Relaxed structures from a DFT study of interstitial H in amorphous In-Ga-Zn oxide (In:Ga:Zn = 1:2:1)

They can include metastable forms and reference structures, such as a clean host or a free molecule. Learned potentials proposed many of the starting structures, and made any amorphous part.

A periodic cell (Ga36HIn18O99Zn18, charge -1), relaxed in HSE06:
172
Lattice="12.9293 0 0 0 12.9293 0 0 0 12.9293" pbc="T T T"
O 6.1 11.236 0.035
In 5.644 5.153 0.317
Zn 12.518 7.475 0.331
Ga 4.733 12.48 0.417
O 4.399 7.388 0.627
Ga 2.431 10.871 0.614
Ga 7.771 11.962 0.593
In 9.378 5.762 0.698
In 5.197 9.343 0.722
O 0.863 4.014 0.753
O 11.44 9.033 1.05
O 0.674 0.682 1.071
O 3.611 4.726 1.094
Ga 12.019 1.601 1.287
O 10.342 0.937 1.476
O 5.047 0.993 1.494
O 9.139 7.687 1.455
O 1.043 7.801 1.498
In 2.683 6.658 1.629
O 4.03 11.022 1.609
O 1.14 10.859 1.884
O 6.112 4.76 2.319
O 7.444 12.323 2.393
O 7.646 2.181 2.522
Ga 0.793 12.549 2.547
Ga 0.896 3.654 2.632
O 9.193 4.893 2.564
Ga 10.407 8.71 2.582
O 6.003 8.873 2.568
Zn 7.73 8.13 2.664
Zn 0.477 9.187 2.687
O 12.37 2.528 2.836
Ga 6.221 0.999 2.997
Zn 9.253 1.146 3.026
Ga 7.657 3.944 2.957
O 8.925 9.739 3.002
In 4.192 4.283 3.203
O 2.483 2.894 3.25
O 11.049 7.167 3.52
Zn 3.673 11.496 3.462
O 12.239 12.828 3.549
O 0.507 5.121 3.624
O 3.344 6.176 3.583
Ga 8.136 11.189 3.71
O 4.965 2.447 3.79
O 11.729 9.634 3.756
O 2.153 12.812 3.769
Ga 9.686 5.979 3.961
O 4.741 0.021 4.091
Ga 3.336 1.416 4.111
O 8.364 7.185 4.277
Ga 5.576 9.33 4.306
O 0.982 8.205 4.415
O 3.822 9.852 4.432
O 9.459 12.211 4.439
Ga 11.883 1.628 4.536
O 10.069 1.873 4.661
O 6.654 10.758 4.736
O 7.065 1.01 4.839
O 7.659 4.134 4.799
In 11.429 11.388 4.841
Ga 12.07 7.97 4.881
Zn 12.056 4.719 5.088
In 1.7 6.088 5.056
Zn 4.66 6.547 5.328
O 10.186 4.967 5.371
O 5.997 7.881 5.352
In 6.097 2.937 5.475
O 12.753 2.986 5.469
O 4.811 4.642 5.507
In 2.3 9.264 5.676
Zn 1.233 12.669 5.717
O 2.499 1.423 5.919
Ga 7.743 7.508 5.931
O 0.773 10.755 5.91
In 5.928 12.445 5.853
O 12.345 0.465 6.036
In 8.851 0.762 5.965
O 12.691 6.415 5.952
O 3.042 7.31 6.199
O 2.14 4.447 6.359
Ga 8.676 4.375 6.387
O 11.122 8.481 6.381
Ga 1.317 2.854 6.47
O 5.023 1.537 6.817
O 10.801 11.452 6.801
O 8.064 6.059 7.031
O 4.328 11.875 7.02
O 7.681 12.322 7.018
O 7.406 2.922 7.146
O 8.149 8.901 7.084
Zn 3.826 4.572 7.264
Ga 3.502 0.552 7.417
Ga 11.35 0.128 7.577
In 10.078 9.728 7.697
O 9.892 1.251 7.763
In 12.258 7.335 7.797
O 2.526 9.448 7.799
O 1.764 12.546 7.771
O 4.976 8.544 8.013
O 9.556 4.28 8.073
In 0.837 10.68 8.087
Ga 6.058 2.222 8.231
Ga 3.255 7.599 8.167
Zn 4.435 10.396 8.232
O 0.996 2.516 8.257
Ga 6.756 8.71 8.352
O 4.056 5.972 8.512
O 1.23 6.999 8.538
Ga 8.955 6.051 8.744
O 12.124 9.453 8.658
Ga 7.669 11.912 8.792
O 4.792 3.425 8.88
Ga 9.749 2.703 8.983
O 10.594 7.017 8.978
O 6.526 10.437 8.99
O 6.483 0.72 9.123
Ga 1.163 0.838 9.057
O 9.377 11.025 9.147
O 12.355 12.864 9.078
O 3.166 1.088 9.262
O 7.547 7.373 9.345
Zn 0.123 3.628 9.636
Zn 5.431 5.229 9.628
O 11.409 2.566 9.759
H 7.007 4.741 9.908
Zn 3.286 2.954 10.08
O 4.109 10.895 10.171
O 3.078 7.973 10.295
O 1.123 10.403 10.276
O 8.525 2.558 10.423
In 1.194 6.34 10.458
Ga 12.424 9.516 10.498
O 1.869 4.213 10.607
O 12.312 5.198 10.575
O 9.201 5.549 10.568
Zn 3.853 12.753 10.551
Ga 11.874 1.07 10.732
Ga 2.778 9.752 10.718
O 7.74 12.037 10.707
O 0.793 1.137 10.87
Ga 10.881 6.534 10.876
Zn 6.207 10.602 10.957
Ga 9.615 11.549 10.963
In 7.037 1.12 11.053
O 12.564 7.812 11.206
O 10.353 0.284 11.318
Ga 7.977 4.22 11.35
O 4.882 5.763 11.397
In 7.677 7.528 11.372
O 11.126 10.41 11.385
O 9.686 7.985 11.618
O 5.134 0.582 11.741
Ga 3.806 7.151 11.786
O 6.133 8.819 11.803
O 6.341 3.367 12.14
O 3.171 2.596 12.185
O 2.191 6.221 12.318
Zn 12.164 4.263 12.448
Zn 1.842 1.142 12.509
O 11.732 2.359 12.525
O 3.022 9.499 12.529
Ga 2.355 4.263 12.569
O 7.492 5.918 12.627
O 2.926 12.392 12.577
In 9.592 1.848 12.671
Ga 10.198 9.389 12.691
O 8.995 10.809 12.742
O 9.161 3.842 12.769
O 11.288 5.986 12.824
O 7.866 0.742 12.894
Zn 4.976 2.247 12.91

A periodic cell (Ga36In18O99Zn18), relaxed in r2SCAN:
171
Lattice="12.9293 0 0 0 12.9293 0 0 0 12.9293" pbc="T T T"
Zn 5.035 2.23 0.011
O 6.08 11.176 0.002
In 5.654 5.229 0.377
Zn 12.576 7.507 0.374
Ga 4.737 12.453 0.415
Ga 2.442 10.838 0.616
Ga 7.755 11.879 0.614
O 0.912 4.031 0.707
In 9.444 5.853 0.682
O 4.526 7.341 0.652
In 5.227 9.335 0.783
O 11.451 9.022 0.991
O 0.738 0.71 1.088
O 3.665 4.691 1.086
Ga 12.033 1.53 1.362
O 9.166 7.864 1.353
O 10.341 0.897 1.533
O 5.065 0.966 1.499
In 2.738 6.656 1.525
O 1.118 7.846 1.485
O 4.035 10.997 1.634
O 1.147 10.861 1.888
O 6.127 4.759 2.371
O 7.398 12.267 2.402
O 7.689 2.16 2.501
O 9.206 4.936 2.524
Ga 0.911 3.658 2.59
Ga 10.483 8.8 2.58
O 6.047 8.861 2.625
Ga 0.853 12.558 2.559
Zn 7.798 8.166 2.703
Zn 0.533 9.198 2.71
O 12.339 2.592 2.825
Ga 7.686 3.938 2.934
Ga 6.243 0.984 3.003
Zn 9.275 1.13 3.109
O 8.984 9.742 3.108
O 2.486 2.889 3.225
In 4.197 4.28 3.205
O 0.5 5.156 3.539
O 3.366 6.217 3.537
O 11.051 7.202 3.482
Zn 3.707 11.476 3.486
O 12.251 12.902 3.485
Ga 8.176 11.215 3.741
O 4.979 2.44 3.797
O 11.769 9.669 3.762
O 2.187 12.799 3.803
Ga 9.723 5.981 3.946
O 4.769 0.007 4.101
Ga 3.357 1.417 4.099
O 8.369 7.147 4.286
O 0.962 8.246 4.423
Ga 5.618 9.313 4.368
O 9.484 12.311 4.406
Ga 11.882 1.661 4.541
O 3.86 9.855 4.496
O 10.068 1.959 4.738
O 7.059 1.015 4.85
O 7.702 4.103 4.779
O 6.715 10.723 4.776
In 11.493 11.456 4.827
Ga 12.032 7.991 4.895
Zn 12.116 4.723 5.027
In 1.669 6.167 4.957
Zn 4.619 6.634 5.167
O 10.256 4.95 5.33
O 12.78 2.994 5.449
O 6.035 7.85 5.413
In 6.104 2.963 5.491
O 4.844 4.714 5.457
In 2.259 9.334 5.703
In 5.978 12.402 5.839
Zn 1.291 12.722 5.769
O 2.544 1.471 5.908
O 12.677 6.434 5.926
O 0.717 10.833 5.901
O 12.339 0.449 6.013
In 8.832 0.823 6.034
Ga 7.78 7.394 5.976
O 2.093 4.493 6.247
O 3.006 7.33 6.162
Ga 8.816 4.214 6.302
O 10.995 8.376 6.391
Ga 1.341 2.875 6.453
O 10.808 11.396 6.77
O 5.01 1.817 6.955
O 8.166 5.896 7.026
O 7.74 12.236 6.983
O 7.594 2.786 7.083
Zn 3.75 4.835 7.067
O 4.39 12.01 7.052
O 8.102 8.774 7.173
Ga 3.57 0.689 7.448
Ga 11.374 0.047 7.576
In 10.011 9.716 7.668
In 12.218 7.302 7.807
O 4.766 8.661 7.842
O 2.361 9.52 7.822
O 1.895 12.598 7.78
O 9.916 1.12 7.854
O 9.756 4.081 8.017
Ga 3.136 7.654 8.132
In 0.691 10.807 8.131
O 0.966 2.508 8.226
Zn 4.274 10.493 8.204
Ga 6.23 2.288 8.304
Ga 6.538 8.7 8.252
O 3.878 5.962 8.529
O 1.208 6.988 8.528
Ga 9.069 5.72 8.661
O 12.048 9.369 8.67
Ga 7.664 11.853 8.774
Ga 9.824 2.553 9.046
O 6.457 10.413 8.954
O 12.495 12.64 8.971
O 6.579 0.67 9.06
Ga 1.199 0.851 9.053
O 10.59 6.745 9.088
O 9.377 11.019 9.134
O 6.858 7.177 9.213
O 3.236 1.235 9.291
O 5.311 3.58 9.251
Zn 5.545 5.584 9.404
Zn 0.192 3.602 9.645
O 11.49 2.462 9.816
Zn 3.574 3.074 10.091
O 4.034 10.936 10.156
O 8.307 5.339 10.278
O 3.108 8.003 10.252
O 1.046 10.407 10.338
In 1.379 6.303 10.441
O 8.544 2.454 10.467
Ga 12.373 9.49 10.513
Zn 3.817 12.802 10.547
O 1.989 4.18 10.561
O 12.405 5.144 10.628
Ga 2.717 9.765 10.718
O 7.713 11.9 10.726
O 0.834 1.049 10.878
Ga 11.923 1.069 10.944
Ga 11.114 6.609 10.938
Zn 6.108 10.519 10.912
In 7.061 0.965 11.031
Ga 9.592 11.427 10.999
In 7.421 7.221 11.203
O 12.635 7.78 11.207
O 5.255 5.961 11.309
O 10.398 0.166 11.363
O 10.933 10.138 11.376
Ga 7.977 4.029 11.518
O 9.563 7.654 11.582
O 5.145 0.568 11.738
Ga 4.117 7.343 11.7
O 5.896 8.7 11.717
O 3.25 2.587 12.191
O 6.378 3.404 12.241
O 2.437 6.214 12.252
Zn 1.91 1.16 12.52
Zn 12.194 4.208 12.467
Ga 2.427 4.254 12.54
O 3.042 9.463 12.525
O 11.777 2.269 12.559
O 2.939 12.373 12.585
In 9.599 1.773 12.727
O 9.381 3.85 12.709
O 7.548 5.907 12.8
O 11.377 5.987 12.842
Ga 9.98 9.11 12.755
O 8.926 10.673 12.785
O 7.865 0.671 12.907

A periodic cell (Ga36HIn18O99Zn18, charge +1), relaxed in r2SCAN:
172
Lattice="12.9293 0 0 0 12.9293 0 0 0 12.9293" pbc="T T T"
Zn 5.047 2.249 0.046
O 11.414 5.976 0.02
O 7.38 6.411 0.173
O 6.206 11.228 0.215
Zn 12.546 7.557 0.425
Ga 4.747 12.414 0.447
In 5.631 5.435 0.514
In 9.366 5.936 0.567
Ga 2.419 10.735 0.576
O 4.44 7.452 0.697
Ga 7.896 11.949 0.718
O 0.979 4.119 0.803
In 5.352 9.354 0.843
O 0.65 0.652 1.036
O 11.466 9.12 0.989
O 3.763 4.658 1.082
Ga 11.999 1.565 1.299
O 10.288 0.987 1.416
O 9.258 7.919 1.409
O 5.074 0.939 1.51
In 2.646 6.656 1.5
O 1.085 7.915 1.51
O 4.014 10.909 1.593
O 1.188 10.831 1.921
O 9.146 4.929 2.432
O 7.515 2.279 2.457
O 7.807 12.402 2.542
Ga 0.794 12.531 2.52
Ga 10.531 8.83 2.592
Ga 0.855 3.7 2.665
O 6.121 5.092 2.66
Zn 7.863 8.161 2.686
O 6.095 8.752 2.655
O 12.347 2.538 2.821
Zn 0.582 9.202 2.815
Zn 9.116 1.188 2.884
Ga 7.622 4.003 2.941
Ga 6.139 1.078 3.056
O 2.429 2.917 3.263
In 4.097 4.347 3.28
O 9.02 9.648 3.302
O 3.112 6.151 3.428
Zn 3.631 11.489 3.445
O 10.982 7.178 3.519
O 12.201 12.82 3.472
O 0.324 5.14 3.641
O 2.146 12.838 3.748
O 4.915 2.481 3.804
Ga 9.711 5.89 3.869
O 11.79 9.602 3.85
Ga 8.277 11.168 3.911
O 4.721 0.023 4.079
Ga 3.287 1.438 4.093
Ga 5.561 9.295 4.321
O 8.256 7.016 4.353
O 3.825 9.864 4.437
Ga 11.85 1.613 4.48
O 10.004 1.809 4.52
O 0.914 8.18 4.507
Zn 6.38 6.01 4.646
O 6.636 10.748 4.694
O 7.027 1.066 4.834
O 7.618 4.252 4.827
Ga 11.977 7.908 4.932
In 11.626 11.397 4.938
O 9.582 11.962 4.915
In 1.647 6.16 4.953
Zn 12.043 4.664 5.128
O 4.994 4.784 5.34
O 10.165 4.924 5.346
O 5.865 7.79 5.359
In 6.037 2.932 5.539
O 12.722 2.932 5.511
In 2.345 9.215 5.714
Zn 1.292 12.72 5.725
O 0.87 10.787 5.772
In 5.914 12.407 5.814
In 8.842 0.801 5.949
O 2.517 1.446 5.923
O 12.295 0.42 5.977
O 12.579 6.423 6.022
Ga 8.774 7.647 6.031
O 2.188 4.461 6.124
H 5.325 7.854 6.19
O 2.94 7.249 6.299
O 10.598 8.204 6.297
Ga 8.709 4.374 6.448
Ga 1.35 2.91 6.466
Zn 3.816 5.278 6.754
O 7.665 12.325 6.945
O 4.999 1.703 6.988
O 8.233 6.159 7.031
O 8.188 9.106 6.971
O 4.301 11.927 6.987
O 7.459 2.924 7.139
O 11.428 11.232 7.076
Ga 3.507 0.599 7.44
Ga 11.398 0.129 7.604
O 9.926 1.232 7.739
O 4.987 8.515 7.769
In 10.081 9.804 7.766
O 1.738 12.562 7.767
In 12.163 7.059 7.941
O 2.454 9.482 7.85
In 0.635 10.702 7.963
O 9.528 4.25 8.171
Ga 3.163 7.588 8.194
Ga 6.77 8.769 8.168
Zn 4.369 10.394 8.153
Ga 6.187 2.204 8.347
O 0.999 2.551 8.254
O 4.016 5.908 8.504
O 1.191 6.859 8.581
O 12.01 9.121 8.6
Ga 7.642 11.896 8.726
Ga 8.795 6.014 8.834
O 6.429 10.465 8.844
Ga 9.757 2.638 9.005
O 6.606 0.595 9.086
Ga 1.195 0.869 9.069
O 9.422 11.262 9.062
O 12.378 12.915 9.124
O 10.548 6.64 9.231
O 3.188 1.098 9.294
O 7.772 7.724 9.302
O 5.304 3.26 9.566
Zn 0.194 3.551 9.74
Zn 5.307 5.186 9.682
O 11.377 2.559 9.843
O 7.62 5.303 10.148
O 4.023 10.889 10.102
Zn 3.47 2.872 10.198
O 3.086 7.996 10.172
O 0.933 10.408 10.15
O 8.448 2.404 10.443
Ga 12.332 9.405 10.447
In 1.39 6.256 10.502
Ga 2.617 9.772 10.561
Zn 3.775 12.72 10.613
Ga 11.883 1.014 10.745
O 2.034 4.149 10.655
O 12.455 5.128 10.705
O 7.67 11.759 10.746
Zn 6.075 10.52 10.833
O 0.809 1.209 10.887
Ga 11.156 6.556 11.041
Ga 9.577 11.44 11.007
In 7.05 0.814 11.064
In 7.237 7.274 11.241
O 12.649 7.77 11.248
O 10.821 10.021 11.223
O 5.243 6.167 11.328
O 10.369 0.185 11.35
Ga 7.754 3.935 11.368
O 9.577 7.494 11.721
O 5.769 8.821 11.712
O 5.13 0.528 11.768
Ga 4.012 7.501 11.755
O 3.226 2.5 12.271
O 2.463 6.227 12.284
O 6.285 3.606 12.441
O 2.831 9.394 12.365
Zn 1.864 1.097 12.531
O 9.209 4.022 12.498
In 9.623 1.913 12.579
O 11.746 2.384 12.555
Ga 2.485 4.213 12.602
Zn 12.282 4.251 12.565
O 2.931 12.31 12.581
Ga 9.984 9.092 12.76
O 9.018 10.719 12.833
O 7.916 0.724 12.911

A periodic cell (Ga36HIn18O99Zn18, charge +1), relaxed in HSE06:
172
Lattice="12.9293 0 0 0 12.9293 0 0 0 12.9293" pbc="T T T"
Zn 5.046 2.248 0.034
O 11.398 5.98 0.014
O 7.384 6.39 0.16
O 6.219 11.231 0.227
Zn 12.543 7.565 0.414
Ga 4.769 12.421 0.45
In 5.635 5.431 0.506
In 9.363 5.934 0.571
Ga 2.433 10.752 0.575
O 4.435 7.467 0.688
Ga 7.916 11.945 0.711
O 0.983 4.13 0.816
In 5.359 9.359 0.839
O 0.644 0.637 1.037
O 11.454 9.114 0.994
O 3.767 4.675 1.073
Ga 12.008 1.571 1.293
O 10.3 1.009 1.408
O 9.254 7.91 1.408
O 5.09 0.943 1.51
In 2.657 6.664 1.488
O 1.077 7.885 1.519
O 4.028 10.913 1.586
O 1.211 10.831 1.926
O 9.124 4.944 2.438
O 7.502 2.284 2.481
O 7.865 12.379 2.531
Ga 0.789 12.523 2.521
O 6.099 8.767 2.645
Ga 10.526 8.816 2.594
Ga 0.855 3.707 2.678
O 6.107 5.085 2.651
Zn 7.865 8.153 2.698
O 12.372 2.517 2.826
Zn 0.577 9.192 2.804
Zn 9.105 1.175 2.863
Ga 7.61 4.01 2.951
Ga 6.109 1.119 3.075
O 2.434 2.931 3.267
In 4.097 4.356 3.276
O 9.024 9.631 3.309
O 3.076 6.13 3.411
Zn 3.63 11.5 3.439
O 10.971 7.174 3.531
O 12.203 12.798 3.478
O 0.304 5.126 3.665
O 2.14 12.847 3.746
O 4.9 2.494 3.823
O 11.789 9.596 3.849
Ga 9.701 5.888 3.878
Ga 8.287 11.153 3.903
O 4.712 0.04 4.082
Ga 3.27 1.449 4.104
Ga 5.557 9.303 4.308
O 8.256 7.015 4.371
O 3.823 9.875 4.441
Ga 11.846 1.601 4.476
O 10.002 1.765 4.511
O 0.905 8.175 4.512
Zn 6.37 6.011 4.669
O 6.635 10.756 4.677
O 7.015 1.072 4.847
O 7.598 4.259 4.833
In 1.628 6.159 4.945
Ga 11.97 7.906 4.935
In 11.624 11.385 4.934
O 9.582 11.924 4.938
Zn 12.033 4.657 5.162
O 4.978 4.783 5.337
O 10.146 4.904 5.34
O 5.847 7.803 5.346
O 12.705 2.917 5.524
In 6.025 2.942 5.553
In 2.345 9.203 5.701
Zn 1.289 12.712 5.725
O 0.876 10.771 5.781
In 5.915 12.403 5.798
In 8.845 0.768 5.932
O 2.51 1.452 5.927
O 12.296 0.408 5.966
O 12.563 6.432 6.041
Ga 8.786 7.649 6.041
O 2.153 4.471 6.129
H 5.342 7.889 6.196
O 2.911 7.248 6.297
O 10.596 8.221 6.291
Ga 1.337 2.91 6.468
Ga 8.694 4.381 6.457
Zn 3.786 5.288 6.741
O 7.649 12.333 6.943
O 4.984 1.729 7.002
O 8.25 6.165 7.042
O 8.202 9.098 6.99
O 4.323 11.946 6.993
O 11.437 11.233 7.07
O 7.422 2.97 7.152
Ga 3.51 0.606 7.439
Ga 11.401 0.13 7.586
O 9.924 1.227 7.718
O 5.004 8.521 7.746
O 2.466 9.479 7.831
In 10.092 9.816 7.751
O 1.739 12.558 7.762
In 12.173 7.066 7.955
In 0.654 10.692 7.951
Zn 4.376 10.398 8.149
O 9.521 4.239 8.171
Ga 3.17 7.597 8.189
Ga 6.779 8.77 8.175
O 1.003 2.551 8.257
Ga 6.175 2.216 8.356
O 4.02 5.926 8.488
O 1.186 6.872 8.609
O 12.009 9.123 8.589
Ga 7.641 11.897 8.72
Ga 8.803 6.007 8.843
O 6.435 10.463 8.847
Ga 9.753 2.628 8.998
O 6.636 0.618 9.09
Ga 1.196 0.866 9.059
O 9.415 11.249 9.054
O 12.378 12.926 9.104
O 10.559 6.626 9.231
O 3.184 1.086 9.293
O 7.75 7.706 9.309
O 5.284 3.269 9.567
Zn 0.181 3.548 9.743
Zn 5.288 5.191 9.679
O 11.371 2.549 9.836
O 0.939 10.393 10.123
O 4.024 10.889 10.101
Zn 3.456 2.862 10.202
O 7.651 5.3 10.17
O 3.105 8.009 10.172
Ga 12.334 9.404 10.434
O 8.46 2.405 10.453
In 1.385 6.245 10.509
Ga 2.622 9.774 10.561
Zn 3.793 12.72 10.617
Ga 11.885 1.001 10.721
O 2.03 4.152 10.67
O 12.458 5.133 10.711
O 7.679 11.761 10.737
Zn 6.09 10.51 10.83
O 0.805 1.184 10.879
Ga 11.156 6.561 11.043
Ga 9.586 11.437 10.997
In 7.073 0.807 11.064
In 7.238 7.263 11.244
O 12.643 7.774 11.243
O 10.834 10.027 11.219
O 10.382 0.179 11.343
O 5.25 6.173 11.326
Ga 7.767 3.933 11.384
O 9.579 7.503 11.719
O 5.79 8.821 11.727
O 5.156 0.53 11.768
Ga 4.015 7.498 11.75
O 3.218 2.502 12.278
O 2.467 6.234 12.274
O 6.286 3.611 12.441
O 2.811 9.412 12.363
Zn 1.856 1.089 12.529
O 9.207 4.007 12.523
In 9.644 1.91 12.571
O 11.755 2.393 12.558
Ga 2.482 4.214 12.609
Zn 12.283 4.263 12.577
O 2.954 12.322 12.587
Ga 9.987 9.092 12.753
O 9.023 10.713 12.813
O 7.945 0.716 12.898

A periodic cell (Ga36HIn18O99Zn18, charge +1), relaxed in r2SCAN:
172
Lattice="12.9293 0 0 0 12.9293 0 0 0 12.9293" pbc="T T T"
Zn 5.04 2.255 0.027
O 6.17 11.226 0.139
O 7.407 6.373 0.19
Zn 12.549 7.521 0.434
Ga 4.741 12.437 0.429
In 5.64 5.405 0.492
In 9.399 5.912 0.598
Ga 2.422 10.786 0.607
O 4.461 7.41 0.69
Ga 7.864 11.94 0.689
O 0.968 4.071 0.754
In 5.285 9.36 0.817
O 0.662 0.644 1.047
O 11.497 9.095 1.025
O 3.749 4.641 1.06
Ga 11.99 1.529 1.285
O 10.284 0.931 1.41
O 9.294 7.902 1.407
O 5.078 0.949 1.498
In 2.665 6.633 1.492
O 1.087 7.865 1.534
O 4.023 10.952 1.611
O 1.178 10.831 1.929
O 7.549 2.263 2.463
O 9.188 4.944 2.477
O 7.709 12.394 2.516
Ga 0.801 12.531 2.543
Ga 0.837 3.661 2.618
O 6.106 5.013 2.622
Zn 7.844 8.178 2.604
O 6.075 8.783 2.621
Ga 10.544 8.822 2.628
O 12.313 2.532 2.79
Zn 0.571 9.186 2.794
Zn 9.146 1.175 2.899
Ga 7.675 3.989 2.94
Ga 6.18 1.021 3.029
O 2.404 2.859 3.24
In 4.056 4.261 3.226
O 9.008 9.677 3.226
O 3.184 6.135 3.429
Zn 3.673 11.452 3.471
O 12.214 12.831 3.496
O 0.352 5.124 3.577
O 11.003 7.201 3.579
O 4.913 2.433 3.776
O 11.825 9.618 3.846
O 2.164 12.797 3.768
Ga 9.7 5.949 3.939
Ga 8.254 11.169 3.878
Ga 3.302 1.392 4.087
O 4.748 12.917 4.087
O 8.195 7.001 4.234
Ga 5.598 9.224 4.346
Zn 6.2 5.949 4.441
Ga 11.844 1.625 4.476
O 10.003 1.839 4.53
O 0.992 8.19 4.532
O 3.857 9.81 4.456
O 6.654 10.698 4.72
O 7.033 1.034 4.826
O 7.58 4.258 4.809
O 9.565 12.022 4.819
In 1.664 6.131 4.889
In 11.597 11.399 4.948
Ga 12.033 7.938 4.976
Zn 12.036 4.692 5.098
O 4.925 4.717 5.332
O 10.151 4.924 5.371
O 5.966 7.706 5.354
In 6.046 2.902 5.497
O 12.743 2.959 5.451
In 2.307 9.344 5.717
Zn 1.258 12.754 5.746
O 0.813 10.834 5.809
In 5.939 12.373 5.825
O 2.517 1.456 5.916
H 4.1 7.399 5.931
Ga 7.8 7.587 5.94
O 12.283 0.459 5.995
In 8.841 0.818 5.954
O 12.688 6.372 5.982
O 2.176 4.492 6.148
O 3.166 7.307 6.226
Ga 1.338 2.919 6.441
Ga 8.673 4.384 6.435
O 10.965 8.301 6.458
Zn 3.838 5.084 6.861
O 7.701 12.3 6.947
O 5.002 1.703 6.968
O 8.047 6.101 7.041
O 8.107 9.044 6.978
O 4.296 11.926 6.982
O 7.489 2.875 7.094
O 11.334 11.269 7.06
Ga 3.51 0.608 7.427
Ga 11.379 0.137 7.608
In 10.082 9.721 7.722
O 9.908 1.236 7.761
O 2.416 9.469 7.821
O 1.747 12.563 7.777
In 12.201 7.176 7.881
O 4.933 8.574 7.998
In 0.604 10.73 8.028
O 0.991 2.556 8.226
O 9.504 4.286 8.162
Zn 4.346 10.449 8.211
Ga 6.205 2.2 8.315
Ga 3.237 7.635 8.279
Ga 6.729 8.82 8.284
O 4.045 5.914 8.509
O 1.262 6.902 8.523
O 12.075 9.227 8.707
Ga 7.683 11.896 8.737
Ga 8.797 6.063 8.795
O 6.419 10.527 8.896
Ga 9.756 2.672 8.993
O 6.626 0.603 9.068
Ga 1.195 0.883 9.061
O 9.404 11.121 9.082
O 12.385 12.903 9.117
O 10.561 6.693 9.191
O 3.191 1.126 9.274
O 7.782 7.745 9.331
O 5.306 3.287 9.493
Zn 0.186 3.575 9.697
Zn 5.409 5.208 9.655
O 11.383 2.568 9.821
O 7.64 5.321 10.147
O 4.026 10.921 10.148
Zn 3.482 2.908 10.158
O 3.068 8.015 10.231
O 0.991 10.456 10.254
O 8.458 2.425 10.435
In 1.38 6.28 10.468
Ga 12.381 9.453 10.531
O 2.029 4.166 10.607
Zn 3.767 12.761 10.603
Ga 11.88 1.027 10.741
O 12.452 5.146 10.666
Ga 2.653 9.801 10.66
O 7.712 11.808 10.752
O 0.808 1.221 10.876
Zn 6.101 10.561 10.897
In 7.054 0.847 11.047
Ga 11.157 6.586 11.004
Ga 9.594 11.417 11.01
O 10.366 0.181 11.327
O 5.274 6.147 11.322
In 7.289 7.286 11.279
O 12.674 7.772 11.261
O 10.875 10.058 11.321
Ga 7.784 3.953 11.369
O 5.133 0.552 11.749
O 9.592 7.511 11.724
O 5.786 8.807 11.709
Ga 4.042 7.458 11.751
O 3.228 2.513 12.229
O 2.462 6.214 12.265
O 6.293 3.593 12.407
Zn 1.854 1.121 12.526
O 11.735 2.352 12.538
O 9.217 3.999 12.526
Zn 12.265 4.23 12.518
O 2.917 9.421 12.454
In 9.612 1.885 12.584
Ga 2.47 4.217 12.557
O 2.929 12.338 12.585
Ga 10.006 9.093 12.799
O 8.986 10.694 12.839
O 7.893 0.727 12.911
O 11.42 5.958 12.918
